Relaxed surfaces of PCsK2 (Fm-3m)

Miller indices refer to the conventional cell with roughly a = 8.0 Å. A slab's termination, or an adsorbate's site, needn't be the most stable one. Unless it was free, the lattice is the bulk crystal's, which may come from another functional.

A (100) slab (8 Cs, 16 K and 8 P atoms), relaxed in r2SCAN with the first 12 atoms held:
32
Lattice="8.1208 0 0 0 8.1208 0 0 0 32.6217" pbc="T T F"
Cs 0 0 14.281
P 4.06 0 14.281
P 0 4.06 14.281
Cs 4.06 4.06 14.281
K 2.03 2.03 16.311
K 6.091 2.03 16.311
K 2.03 6.091 16.311
K 6.091 6.091 16.311
P 0 0 18.341
Cs 4.06 0 18.341
Cs 0 4.06 18.341
P 4.06 4.06 18.341
K 2.03 2.03 8.626
K 2.03 6.091 8.626
Cs 5.273 0 8.866
Cs 6.908 4.06 8.866
P 0.11 0 10.209
P 3.951 4.06 10.209
K 2.03 2.03 12.128
K 6.091 2.03 12.117
K 2.03 6.091 12.128
K 6.091 6.091 12.117
K 2.03 2.03 20.504
K 6.091 2.03 20.494
K 2.03 6.091 20.504
K 6.091 6.091 20.494
P 4.17 0 22.412
P 8.011 4.06 22.412
Cs 1.213 0 23.756
Cs 2.847 4.06 23.756
K 6.091 2.03 23.995
K 6.091 6.091 23.995

A (100) slab (4 Cs, 8 K and 4 P atoms), relaxed in r2SCAN with the first 8 atoms held:
16
Lattice="5.7423 0 0 0 5.7423 0 0 0 30.5915" pbc="T T F"
Cs 0 0 12.25
P 2.871 2.871 12.25
K 2.871 0 14.281
K 0 2.871 14.281
P 0 0 16.311
Cs 2.871 2.871 16.311
K 2.871 0 18.341
K 0 2.871 18.341
Cs 2.871 2.871 7.266
P 0 0 8.517
K 2.871 0 10.05
K 0 2.871 10.05
Cs 0 0 20.211
P 2.871 2.871 20.466
K 2.871 0 22.63
K 0 2.871 22.63

A (331) slab (14 Cs, 28 K and 14 P atoms), relaxed in r2SCAN with the first 22 atoms held:
56
Lattice="11.4846 0 0 2.8712 12.5151 0 0 0 29.4214" pbc="T T F"
K 2.871 11.198 12.382
K 8.613 11.198 12.382
P 5.742 9.222 12.848
P 11.485 9.222 12.848
K 2.871 7.246 13.313
K 8.613 7.246 13.313
Cs 5.742 5.27 13.779
Cs 11.485 5.27 13.779
K 2.871 3.293 14.245
K 8.613 3.293 14.245
P 5.742 1.317 14.711
P 11.485 1.317 14.711
K 5.742 11.856 15.176
K 11.485 11.856 15.176
Cs 2.871 9.88 15.642
Cs 8.613 9.88 15.642
K 5.742 7.904 16.108
K 11.485 7.904 16.108
P 2.871 5.928 16.574
P 8.613 5.928 16.574
K 5.742 3.952 17.039
K 11.485 3.952 17.039
K 5.709 11.721 7.784
K 11.38 12.045 7.839
Cs 6.21 3.585 8.269
K 10.104 3.128 8.605
K 2.561 2.603 8.801
P 5.599 0.235 9.179
P 11.512 0.239 9.204
Cs 8.678 8.988 9.817
Cs 2.664 9.094 9.751
K 11.523 6.414 10.552
K 5.666 6.642 10.643
P 8.563 4.716 11.006
P 2.912 4.738 11.13
Cs 2.877 0.211 11.537
Cs 8.58 0.512 11.462
K 5.645 2.579 11.6
K 11.592 2.56 11.655
K 0.097 0.056 17.822
K 5.635 0.074 17.767
Cs 2.866 2.424 17.884
Cs 8.647 2.122 17.959
P 5.701 10.412 18.291
P 11.535 10.434 18.416
K 2.947 8.507 18.779
K 8.575 8.736 18.869
Cs 11.42 6.162 19.604
Cs 5.95 6.056 19.67
P 5.715 2.396 20.217
P 11.628 2.399 20.242
K 3.182 0.032 20.621
K 9.994 12.021 20.817
Cs 13.888 11.565 21.152
K 8.718 3.104 21.583
K 2.904 3.429 21.637

A (111) slab (3 Cs, 6 K and 3 P atoms), relaxed in r2SCAN with the first 4 atoms held:
12
Lattice="5.7423 0 0 -2.8712 4.973 0 0 0 29.2736" pbc="T T F"
Cs 2.871 1.658 12.879
K 0 0 14.051
P 0 3.315 15.223
K 2.871 1.658 16.395
Cs 0 3.315 7.64
K 2.871 1.658 9.387
P 0 0 10.069
K 0 3.315 11.423
Cs 0 0 17.76
K 0 3.315 19.418
P 2.871 1.658 19.785
K 0 0 21.416

A (111) slab (3 Cs, 6 K and 3 P atoms), relaxed in r2SCAN with the first 4 atoms held:
12
Lattice="5.7423 0 0 -2.8712 4.973 0 0 0 29.2736" pbc="T T F"
Cs 2.871 1.658 12.879
K 0 0 14.051
P 0 3.315 15.223
K 2.871 1.658 16.395
Cs 0 3.315 7.615
K 2.871 1.658 9.415
P 0 0 10.196
K 0 3.315 11.461
Cs 0 0 17.726
K 0 3.315 19.4
P 2.871 1.658 19.802
K 0 0 21.393

A (110) slab (5 Cs, 10 K and 5 P atoms), relaxed in r2SCAN:
20
Lattice="5.7423 0 0 0 8.1208 0 0 0 27.8646" pbc="T T F"
K 2.871 1.676 7.865
K 2.871 6.445 7.865
Cs 0 4.06 8.288
P 0 0 8.481
P 2.871 4.06 10.889
Cs 2.871 0 10.984
K 0 2.006 11.082
K 0 6.115 11.082
P 0 0 13.932
K 2.871 1.964 13.932
Cs 0 4.06 13.932
K 2.871 6.157 13.932
K 0 2.006 16.783
K 0 6.115 16.783
Cs 2.871 0 16.88
P 2.871 4.06 16.976
P 0 0 19.384
Cs 0 4.06 19.576
K 2.871 1.676 20
K 2.871 6.445 20
